Relaxed surfaces of Pd6Ge2P (P-62m)

Miller indices refer to the conventional cell with roughly a = 6.7 Å, c = 3.4 Å. A slab's termination, or an adsorbate's site, needn't be the most stable one. Unless it was free, the lattice is the bulk crystal's, which may come from another functional.

A (11-21) slab (8 Ge, 4 P and 24 Pd atoms), relaxed in r2SCAN with the first 18 atoms held:
36
Lattice="7.4841 0 0 -1.3298 7.365 0 0 0 22.6695" pbc="T T F"
P 2.412 2.887 9.537
Pd 0.851 1.018 9.575
Pd 5.176 6.194 10.048
Pd 4.731 3.353 10.117
Pd 2.459 5.252 10.117
Pd 3.568 0.747 10.48
Pd 0.101 3.644 10.48
Ge 6.154 1.394 10.735
Ge 0.278 6.304 10.735
P 4.02 4.811 11.934
Pd 2.459 2.942 11.972
Pd 0.63 0.754 12.445
Pd 6.34 5.277 12.514
Pd 4.067 7.176 12.514
Pd 5.176 2.671 12.877
Pd 1.709 5.568 12.877
Ge 3.216 0.864 13.132
Ge 0.278 3.319 13.132
P 0.699 0.836 7.231
Pd 5.384 6.443 7.28
Pd 3.013 1.377 7.763
Pd 0.82 3.21 7.763
Pd 3.545 4.242 7.78
Ge 6.062 4.218 8.077
Ge 3.074 6.715 8.077
Pd 5.908 1.585 8.198
Pd 0.51 6.096 8.198
Pd 4.001 4.788 14.406
P 5.558 6.651 14.598
Pd 6.908 1.615 14.822
Pd 2.172 2.6 14.81
Pd 0.362 7.085 14.822
Pd 4.538 0.072 15.169
Pd -0.735 4.479 15.169
Ge 4.707 2.579 15.416
Ge 1.701 5.09 15.416

A (11-21) slab (8 Ge, 4 P and 24 Pd atoms), relaxed in r2SCAN with the first 20 atoms held:
36
Lattice="7.4841 0 0 -1.3298 7.365 0 0 0 22.6695" pbc="T T F"
P 0.699 0.836 5.981
Pd 5.384 6.443 6.03
Pd 3.013 1.377 6.513
Pd 0.82 3.21 6.513
Pd 3.545 4.242 6.53
Ge 6.062 4.218 6.827
Ge 3.074 6.715 6.827
Pd 5.908 1.585 6.948
Pd 0.51 6.096 6.948
Pd 0.851 1.018 8.325
P 2.412 2.887 8.287
Pd 5.176 6.194 8.798
Pd 4.731 3.353 8.867
Pd 2.459 5.252 8.867
Pd 3.568 0.747 9.23
Pd 0.101 3.644 9.23
Ge 6.154 1.394 9.485
Ge 0.278 6.304 9.485
Pd 2.459 2.942 10.722
P 4.02 4.811 10.684
Pd 0.666 0.797 11.124
Pd 6.319 5.329 11.31
Pd 4.122 7.165 11.31
Pd 5.177 2.708 11.547
Pd 1.745 5.576 11.547
Ge 3.185 0.828 11.921
Ge 0.249 3.281 11.921
Pd 3.948 4.725 13.168
P 5.489 6.569 13.412
Pd 6.839 1.531 13.523
Pd 0.291 7.003 13.523
Pd 2.116 2.533 13.56
Pd 6.681 4.406 13.941
Pd 3.149 7.358 13.941
Ge 4.66 2.508 14.12
Ge 1.64 5.032 14.12

A (11-21) slab with C added as an adsorbate (1 C, 8 Ge, 4 P and 24 Pd atoms), relaxed in r2SCAN with the first 20 atoms held:
37
Lattice="7.4841 0 0 -1.3298 7.365 0 0 0 22.6695" pbc="T T F"
Ge 4.707 2.579 6.004
Ge 1.701 5.09 6.004
Pd 4.538 0.072 6.25
Pd -0.735 4.479 6.25
Pd 6.908 1.615 6.598
Pd 2.172 2.6 6.61
Pd 0.362 7.085 6.598
P 5.558 6.651 6.821
Pd 4.001 4.788 7.014
Ge 3.216 0.864 8.287
Ge 0.278 3.319 8.287
Pd 5.176 2.671 8.543
Pd 1.709 5.568 8.543
Pd 6.34 5.277 8.905
Pd 4.067 7.176 8.905
Pd 0.63 0.754 8.974
Pd 2.459 2.942 9.448
P 4.02 4.811 9.485
Ge 6.154 1.394 10.684
Ge 0.278 6.304 10.684
Pd 3.573 0.709 10.912
Pd 0.062 3.655 10.905
Pd 4.716 3.316 11.29
Pd 2.436 5.237 11.281
Pd 5.158 6.158 11.29
Pd 0.805 0.988 11.897
P 2.396 2.886 11.909
Ge 6.106 4.36 13.174
Ge 3.21 6.82 13.217
Pd 5.887 1.801 13.39
Pd 0.753 6.121 13.363
Pd 3.037 1.415 13.635
Pd 0.857 3.365 13.637
Pd 3.612 4.354 13.614
Pd 5.546 6.604 13.983
C 1.177 0.428 14.072
P 0.206 1.512 14.981

A (11-21) slab with C added as an adsorbate (1 C, 8 Ge, 4 P and 24 Pd atoms), relaxed in r2SCAN with the first 20 atoms held:
37
Lattice="7.4841 0 0 -1.3298 7.365 0 0 0 22.6695" pbc="T T F"
P 0.699 0.836 5.981
Pd 5.384 6.443 6.03
Pd 3.013 1.377 6.513
Pd 0.82 3.21 6.513
Pd 3.545 4.242 6.53
Ge 6.062 4.218 6.827
Ge 3.074 6.715 6.827
Pd 5.908 1.585 6.948
Pd 0.51 6.096 6.948
Pd 0.851 1.018 8.325
P 2.412 2.887 8.287
Pd 5.176 6.194 8.798
Pd 4.731 3.353 8.867
Pd 2.459 5.252 8.867
Pd 3.568 0.747 9.23
Pd 0.101 3.644 9.23
Ge 6.154 1.394 9.485
Ge 0.278 6.304 9.485
Pd 2.459 2.942 10.722
P 4.02 4.811 10.684
Pd 0.64 0.765 11.097
Pd 6.312 5.296 11.281
Pd 4.09 7.152 11.281
Pd 5.192 2.683 11.525
Pd 1.718 5.586 11.525
Ge 3.162 0.776 11.859
Ge 0.201 3.25 11.859
Pd 3.815 4.565 13.173
Pd 6.718 1.375 13.459
Pd 1.998 2.391 13.541
Pd 0.159 6.855 13.459
Ge 4.518 2.306 14.01
Pd 6.473 4.235 13.969
Ge 1.467 4.856 14.01
Pd 3.017 7.122 13.969
C 5.926 7.092 14.344
P 4.916 5.884 14.942

A (11-21) slab (8 Ge, 4 P and 24 Pd atoms), relaxed in r2SCAN with the first 20 atoms held:
36
Lattice="7.4841 0 0 -1.3298 7.365 0 0 0 22.6695" pbc="T T F"
Ge 4.707 2.579 6.004
Ge 1.701 5.09 6.004
Pd 4.538 0.072 6.25
Pd -0.735 4.479 6.25
Pd 6.908 1.615 6.598
Pd 2.172 2.6 6.61
Pd 0.362 7.085 6.598
P 5.558 6.651 6.821
Pd 4.001 4.788 7.014
Ge 3.216 0.864 8.287
Ge 0.278 3.319 8.287
Pd 5.176 2.671 8.543
Pd 1.709 5.568 8.543
Pd 6.34 5.277 8.905
Pd 4.067 7.176 8.905
Pd 0.63 0.754 8.974
Pd 2.459 2.942 9.448
P 4.02 4.811 9.485
Ge 6.154 1.394 10.684
Ge 0.278 6.304 10.684
Pd 3.62 0.734 10.936
Pd 0.078 3.689 10.932
Pd 4.756 3.372 11.296
Pd 2.47 5.28 11.296
Pd 5.193 6.213 11.328
Pd 0.876 1.05 11.742
P 2.449 2.932 11.966
Pd 5.926 1.593 13.21
Pd 0.508 6.12 13.209
Ge 6.069 4.232 13.333
Ge 3.079 6.729 13.333
Pd 3.009 1.374 13.661
Pd 0.813 3.212 13.659
Pd 3.554 4.258 13.655
P 0.69 0.837 14.115
Pd 5.38 6.445 14.118

A (11-21) slab with CH3 added as an adsorbate (1 C, 8 Ge, 3 H, 4 P and 24 Pd atoms), relaxed in r2SCAN with the first 20 atoms held:
40
Lattice="7.4841 0 0 -1.3298 7.365 0 0 0 22.6695" pbc="T T F"
P 0.699 0.836 5.981
Pd 5.384 6.443 6.03
Pd 3.013 1.377 6.513
Pd 0.82 3.21 6.513
Pd 3.545 4.242 6.53
Ge 6.062 4.218 6.827
Ge 3.074 6.715 6.827
Pd 5.908 1.585 6.948
Pd 0.51 6.096 6.948
Pd 0.851 1.018 8.325
P 2.412 2.887 8.287
Pd 5.176 6.194 8.798
Pd 4.731 3.353 8.867
Pd 2.459 5.252 8.867
Pd 3.568 0.747 9.23
Pd 0.101 3.644 9.23
Ge 6.154 1.394 9.485
Ge 0.278 6.304 9.485
Pd 2.459 2.942 10.722
P 4.02 4.811 10.684
Pd 0.632 0.756 11.103
Pd 6.323 5.268 11.244
Pd 4.06 7.158 11.244
Pd 5.148 2.695 11.55
Pd 1.737 5.545 11.55
Ge 3.118 0.77 11.89
Ge 0.204 3.205 11.89
Pd 3.969 4.749 13.229
Pd 6.733 1.349 13.477
Pd 2.053 2.457 13.532
Pd 0.132 6.866 13.477
Pd 6.624 4.269 13.918
Pd 3.024 7.277 13.918
Ge 4.606 2.454 14.054
Ge 1.596 4.968 14.054
P 5.408 6.472 14.318
C 5.392 6.453 16.177
H 4.731 5.661 16.527
H 6.366 0.047 16.553
H -1.085 6.273 16.553

A (11-21) slab with CH3 added as an adsorbate (1 C, 8 Ge, 3 H, 4 P and 24 Pd atoms), relaxed in r2SCAN with the first 20 atoms held:
40
Lattice="7.4841 0 0 -1.3298 7.365 0 0 0 22.6695" pbc="T T F"
Ge 4.707 2.579 6.004
Ge 1.701 5.09 6.004
Pd 4.538 0.072 6.25
Pd -0.735 4.479 6.25
Pd 6.908 1.615 6.598
Pd 2.172 2.6 6.61
Pd 0.362 7.085 6.598
P 5.558 6.651 6.821
Pd 4.001 4.788 7.014
Ge 3.216 0.864 8.287
Ge 0.278 3.319 8.287
Pd 5.176 2.671 8.543
Pd 1.709 5.568 8.543
Pd 6.34 5.277 8.905
Pd 4.067 7.176 8.905
Pd 0.63 0.754 8.974
Pd 2.459 2.942 9.448
P 4.02 4.811 9.485
Ge 6.154 1.394 10.684
Ge 0.278 6.304 10.684
Pd 3.638 0.725 10.927
Pd 0.067 3.709 10.927
Pd 4.748 3.359 11.296
Pd 2.462 5.269 11.296
Pd 5.192 6.213 11.304
Pd 0.874 1.046 11.73
P 2.429 2.907 11.953
Pd 5.903 1.595 13.25
Pd 0.521 6.092 13.25
Ge 6.066 4.19 13.342
Ge 3.046 6.714 13.342
Pd 3.545 4.242 13.642
Pd 2.974 1.35 13.65
Pd 0.8 3.167 13.65
Pd 5.368 6.424 14.053
P 0.701 0.839 14.356
C 0.724 0.867 16.223
H 7.201 1.051 16.595
H 1.387 1.66 16.564
H -0.245 7.273 16.595

A (11-21) slab with CH3 added as an adsorbate (1 C, 8 Ge, 3 H, 4 P and 24 Pd atoms), relaxed in r2SCAN with the first 20 atoms held:
40
Lattice="7.4841 0 0 -1.3298 7.365 0 0 0 22.6695" pbc="T T F"
Ge 4.707 2.579 6.004
Ge 1.701 5.09 6.004
Pd 4.538 0.072 6.25
Pd -0.735 4.479 6.25
Pd 6.908 1.615 6.598
Pd 2.172 2.6 6.61
Pd 0.362 7.085 6.598
P 5.558 6.651 6.821
Pd 4.001 4.788 7.014
Ge 3.216 0.864 8.287
Ge 0.278 3.319 8.287
Pd 5.176 2.671 8.543
Pd 1.709 5.568 8.543
Pd 6.34 5.277 8.905
Pd 4.067 7.176 8.905
Pd 0.63 0.754 8.974
Pd 2.459 2.942 9.448
P 4.02 4.811 9.485
Ge 6.154 1.394 10.684
Ge 0.278 6.304 10.684
Pd 3.607 0.728 10.905
Pd 0.075 3.678 10.902
Pd 4.731 3.36 11.315
Pd 2.465 5.251 11.317
Pd 5.17 6.187 11.368
Pd 0.867 1.037 11.735
P 2.445 2.922 11.96
Pd 5.911 1.526 13.203
Pd 0.451 6.09 13.204
Ge 6.065 4.211 13.287
Ge 3.064 6.714 13.289
Pd 2.987 1.343 13.638
Pd 0.791 3.179 13.635
Pd 3.561 4.257 13.776
P 0.651 0.782 14.103
Pd 5.341 6.393 14.199
C 3.586 4.285 15.871
H 3.935 3.294 16.158
H 2.547 4.438 16.159
H 4.214 5.047 16.326
